Y3SnN (Pm-3m)

Y3SnN was built from La3GeN (Pm-3m; itself a constructed crystal) by replacing La by Y, then replacing Ge by Ti, then replacing Ti by Sn.

Method
We optimised the atoms and lattice with plane-wave r2SCAN in VASP, keeping the symmetry. For comparison we relaxed it with the hybrid HSE06 (VASP), PBEsol (VASP) and the machine-learned potential SevenNet-l3i5.

Computing times, on virtual CPUs of a shared AMD EPYC server
Method | k-points | One run
r2SCAN (VASP) | 8×8×8 | not given
PBEsol (VASP) | 8×8×8 | not given
r2SCAN+SOC (VASP) | 8×8×8 | not given
SCAN (GPAW) | 8×8×8 | 9.8 min on 4 CPUs
N12-SX (VASP) | 4×4×4 | not given
HSE06 (VASP) | 6×6×6 | not given
SevenNet-l3i5 | n/a | under 1 s on 1 CPU
One run is the wall time to compute the 5-atom cell from scratch, at fixed geometry with those k-points, plus any analysis of its bands, orbitals and charges, which differs between methods. HSE06 (VASP) takes its exact exchange from every second k-point along each axis.

HSE06 tends to make a metal's bands too wide and its moments too large, so a GGA is often nearer to measurement. The density of states is a broadened average over interpolated bands, and can be 20% or more from the value at the Fermi level itself.

Properties
Property | Method and value
Formation energy (eV/atom) | r2SCAN gives −1.242, HSE06 gives −1.193, PBEsol gives −1.208, SevenNet-l3i5 gives −1.138
Volume per atom (Å³) | r2SCAN gives 21.99, HSE06 gives 21.74, PBEsol gives 21.31, SevenNet-l3i5 gives 22.00
Bulk modulus (GPa) | r2SCAN gives 96, PBEsol gives 97, SevenNet-l3i5 gives 85
Density of states at E_F (states/eV per atom) | r2SCAN gives 0.55, HSE06 gives 0.41, PBEsol gives 0.56
Shear modulus (GPa) | r2SCAN gives 65, PBEsol gives 66, SevenNet-l3i5 gives 41
Debye temperature from elasticity (K) | r2SCAN gives 386, PBEsol gives 386, SevenNet-l3i5 gives 310
Highest phonon at Γ (cm⁻¹) | PBEsol gives 424, SevenNet-l3i5 gives 302

It has no band gap in r2SCAN, and the states at the Fermi level are mainly Y d. It has none in HSE06 either.

Stability
At 0 K, PBEsol finds no imaginary vibration at the zone centre, though SevenNet-l3i5 finds it unstable, with imaginary vibration in a supercell of 40 atoms (down to 48i cm⁻¹).

Structure
Cubic, Pm-3m (No. 221), with a = 4.791 Å
N 1b (1/2, 1/2, 1/2)
Sn 1a (0, 0, 0)
Y 3c (0, 1/2, 1/2)